Relaxed point defects in CrSi15Ta48 (P1)

Each is one defect in a periodic cell, named by the atoms that it adds and removes. Nearby atoms may have rearranged, and its site needn't be the most stable one. Unless it was free, the lattice is the bulk crystal's, which may come from another functional.

Si in place of one Ta atom (CrSi16Ta47, net moment 2.1 μB), relaxed in r2SCAN:
64
Lattice="0 0 10.3873 0 -10.1681 -5.1936 10.1681 0 5.1936" pbc="T T T"
Ta 2.736 -9.104 -2.73
Si 0.472 -7.931 -2.456
Ta 5.461 -9.523 -1.222
Si 2.86 -9.709 -0.168
Si 2.229 -5.543 -0.165
Ta 1.057 -7.825 0.13
Ta 4.033 -7.43 0.128
Ta 3.422 -3.571 1.139
Ta 1.681 -1.537 1.14
Ta 0.372 -4.447 1.228
Ta 9.565 -9.789 1.342
Ta 8.674 -6.75 1.441
Ta 5.73 -5.452 1.376
Ta 6.618 -8.483 1.465
Si 5.543 -2.851 2.44
Ta 2.756 -9.122 2.455
Ta 2.344 -6.147 2.47
Ta 7.819 -4.021 2.727
Si 0.494 -7.955 2.797
Si 4.625 -7.31 2.766
Ta 1.522 -3.427 3.748
Ta 3.563 -1.67 3.732
Ta 4.437 -4.713 3.828
Ta 0.646 -0.361 3.809
Ta 5.451 -9.519 3.975
Ta 8.513 -8.645 4.044
Ta 9.808 -5.728 3.959
Ta 6.76 -6.607 4.052
Si 2.2 -5.583 5.044
Si 2.804 -9.689 5.053
Ta 6.148 -2.733 5.071
Ta 9.111 -2.359 5.074
Cr 1.049 -7.816 5.295
Ta 4.007 -7.443 5.341
Si 7.945 -4.637 5.357
Si 7.326 -0.448 5.357
Ta 3.41 -3.567 6.326
Ta 1.668 -1.51 6.333
Ta 0.368 -4.413 6.425
Ta 4.72 -0.635 6.418
Ta 9.531 -9.789 6.57
Ta 5.731 -5.461 6.565
Ta 6.613 -8.487 6.654
Ta 8.68 -6.758 6.669
Si 5.54 -2.85 7.632
Si 9.717 -2.226 7.63
Ta 2.349 -6.142 7.666
Ta 7.82 -4.02 7.917
Ta 7.441 -1.05 7.92
Si 4.631 -7.311 7.957
Ta 1.524 -3.405 8.93
Ta 3.566 -1.656 8.941
Ta 4.447 -4.713 9.014
Ta 0.637 -0.367 9.025
Ta 9.809 -5.734 9.172
Ta 8.52 -8.634 9.263
Ta 6.766 -6.606 9.253
Ta 6.141 -2.725 10.26
Ta 9.112 -2.336 10.255
Si 7.943 -4.618 10.547
Si 7.317 -0.447 10.548
Ta 4.708 -0.636 11.607
Si 9.707 -2.218 12.828
Ta 7.432 -1.047 13.114

Si in place of one Cr atom (Si16Ta48), relaxed in r2SCAN:
64
Lattice="0 0 10.3873 0 -10.1681 -5.1936 10.1681 0 5.1936" pbc="T T T"
Ta 2.734 -9.11 -2.725
Si 0.458 -7.937 -2.438
Ta 5.454 -9.528 -1.225
Si 2.855 -9.711 -0.162
Si 2.231 -5.541 -0.161
Ta 1.059 -7.818 0.126
Ta 4.027 -7.434 0.126
Ta 3.415 -3.563 1.135
Ta 1.671 -1.521 1.136
Ta 0.37 -4.444 1.224
Ta 9.529 -9.798 1.372
Ta 5.725 -5.453 1.372
Ta 6.605 -8.498 1.459
Ta 8.648 -6.753 1.459
Si 5.542 -2.854 2.435
Ta 2.734 -9.11 2.469
Ta 2.351 -6.142 2.469
Ta 7.818 -4.026 2.723
Si 0.458 -7.938 2.756
Si 4.628 -7.314 2.756
Ta 1.521 -3.414 3.732
Ta 3.564 -1.67 3.732
Ta 4.444 -4.714 3.82
Ta 0.641 -0.369 3.82
Ta 5.454 -9.527 3.968
Ta 9.799 -5.724 3.968
Ta 8.499 -8.647 4.056
Ta 6.754 -6.604 4.056
Si 2.855 -9.711 5.032
Si 2.231 -5.541 5.032
Ta 6.143 -2.733 5.066
Ta 9.111 -2.35 5.066
Ta 1.059 -7.818 5.32
Ta 4.027 -7.434 5.32
Si 7.939 -4.627 5.353
Si 7.315 -0.457 5.353
Ta 3.415 -3.563 6.329
Ta 1.67 -1.52 6.329
Ta 0.37 -4.444 6.417
Ta 4.716 -0.64 6.417
Ta 9.528 -9.799 6.565
Ta 5.725 -5.453 6.565
Ta 6.605 -8.498 6.653
Ta 8.648 -6.754 6.653
Si 5.542 -2.854 7.629
Si 9.712 -2.23 7.629
Ta 2.351 -6.142 7.663
Si 4.628 -7.314 7.95
Ta 7.818 -4.026 7.916
Ta 7.435 -1.058 7.916
Ta 1.521 -3.414 8.926
Ta 3.564 -1.669 8.926
Ta 4.445 -4.714 9.014
Ta 0.641 -0.369 9.014
Ta 8.499 -8.647 9.25
Ta 6.755 -6.604 9.25
Ta 9.799 -5.724 9.162
Ta 6.143 -2.734 10.259
Ta 9.111 -2.35 10.26
Si 7.939 -4.627 10.547
Si 7.315 -0.457 10.547
Ta 4.715 -0.64 11.61
Si 9.712 -2.23 12.823
Ta 7.435 -1.058 13.11

One Ta vacancy (CrSi15Ta47, net moment 2.3 μB), relaxed in r2SCAN:
63
Lattice="0 0 10.3873 0 -10.1681 -5.1936 10.1681 0 5.1936" pbc="T T T"
Ta 2.747 -9.112 -2.719
Si 0.487 -7.939 -2.421
Ta 5.458 -9.523 -1.214
Si 2.223 -5.541 -0.172
Si 2.834 -9.698 -0.14
Ta 4.026 -7.433 0.139
Ta 1.035 -7.797 0.21
Ta 3.416 -3.586 1.146
Ta 0.36 -4.473 1.237
Ta 1.68 -1.553 1.155
Ta 9.6 -9.791 1.345
Ta 8.706 -6.752 1.434
Ta 5.734 -5.476 1.373
Ta 6.649 -8.474 1.461
Ta 2.362 -6.172 2.445
Si 5.536 -2.85 2.444
Ta 2.568 -9.055 2.514
Ta 7.806 -4.038 2.718
Si 4.619 -7.355 2.76
Ta 1.526 -3.425 3.748
Ta 4.435 -4.724 3.825
Ta 3.561 -1.662 3.75
Ta 0.635 -0.367 3.826
Ta 5.44 -9.541 3.959
Ta 6.756 -6.622 4.047
Ta 9.814 -5.725 3.961
Ta 8.514 -8.653 4.054
Si 2.197 -5.601 5.02
Si 2.762 -9.685 5.061
Ta 6.151 -2.708 5.079
Ta 9.1 -2.377 5.072
Cr 1.023 -7.817 5.282
Ta 4.001 -7.448 5.332
Si 7.372 -0.408 5.319
Si 7.932 -4.65 5.353
Ta 3.406 -3.557 6.314
Ta 0.369 -4.424 6.4
Ta 1.655 -1.492 6.366
Ta 4.708 -0.584 6.447
Ta 9.529 -9.767 6.619
Ta 6.598 -8.496 6.642
Ta 5.718 -5.46 6.558
Ta 8.677 -6.769 6.674
Si 5.529 -2.832 7.63
Si 9.716 -2.236 7.629
Ta 2.346 -6.144 7.658
Ta 7.809 -4.018 7.911
Ta 7.45 -1.043 7.887
Si 4.633 -7.31 7.96
Ta 1.522 -3.417 8.919
Ta 3.54 -1.636 8.923
Ta 4.448 -4.711 9.01
Ta 9.817 -5.746 9.124
Ta 0.603 -0.436 9.054
Ta 8.654 -8.593 9.175
Ta 6.796 -6.641 9.24
Ta 9.104 -2.337 10.248
Ta 6.138 -2.732 10.258
Si 7.95 -4.634 10.53
Si 7.323 -0.448 10.54
Ta 4.696 -0.641 11.598
Si 9.691 -2.252 12.82
Ta 7.433 -1.049 13.104

One Cr vacancy (Si15Ta48), relaxed in r2SCAN:
63
Lattice="0 0 10.3873 0 -10.1681 -5.1936 10.1681 0 5.1936" pbc="T T T"
Ta 2.587 -9.055 -2.669
Ta 5.45 -9.537 -1.233
Si 2.841 -9.714 -0.156
Si 2.211 -5.561 -0.185
Ta 1.026 -7.848 0.102
Ta 4.011 -7.432 0.121
Ta 3.41 -3.559 1.125
Ta 0.367 -4.449 1.205
Ta 1.658 -1.504 1.165
Ta 9.544 -9.767 1.426
Ta 5.719 -5.452 1.369
Ta 6.607 -8.498 1.455
Ta 8.681 -6.77 1.48
Si 5.536 -2.841 2.432
Ta 2.734 -9.117 2.468
Ta 2.345 -6.141 2.46
Ta 7.81 -4.022 2.723
Si 0.47 -7.94 2.772
Si 4.629 -7.314 2.759
Ta 1.527 -3.424 3.724
Ta 3.557 -1.652 3.719
Ta 4.446 -4.714 3.817
Ta 9.807 -5.732 3.932
Ta 0.633 -0.436 3.853
Ta 5.456 -9.525 3.973
Ta 8.644 -8.595 3.983
Ta 6.782 -6.63 4.047
Si 2.224 -5.543 5.026
Si 2.832 -9.702 5.053
Ta 6.145 -2.729 5.067
Ta 9.109 -2.35 5.065
Ta 4.02 -7.434 5.327
Si 7.944 -4.636 5.341
Ta 1.036 -7.801 5.374
Si 7.334 -0.449 5.351
Ta 3.413 -3.579 6.336
Ta 1.672 -1.532 6.342
Ta 0.362 -4.459 6.424
Ta 4.717 -0.64 6.416
Ta 9.549 -9.799 6.575
Ta 5.727 -5.47 6.565
Ta 6.623 -8.483 6.651
Ta 8.667 -6.748 6.651
Ta 2.341 -6.173 7.646
Si 5.537 -2.851 7.635
Si 9.702 -2.257 7.628
Ta 7.807 -4.037 7.915
Ta 7.443 -1.054 7.91
Si 4.615 -7.342 7.951
Ta 1.527 -3.409 8.924
Ta 3.563 -1.659 8.937
Ta 4.435 -4.722 9.013
Ta 0.627 -0.367 9.03
Ta 6.749 -6.609 9.249
Ta 9.808 -5.72 9.162
Ta 8.506 -8.642 9.263
Ta 6.15 -2.715 10.266
Ta 9.1 -2.362 10.26
Si 7.353 -0.415 10.514
Si 7.94 -4.642 10.554
Ta 4.705 -0.599 11.633
Si 9.711 -2.236 12.825
Ta 7.44 -1.048 13.085
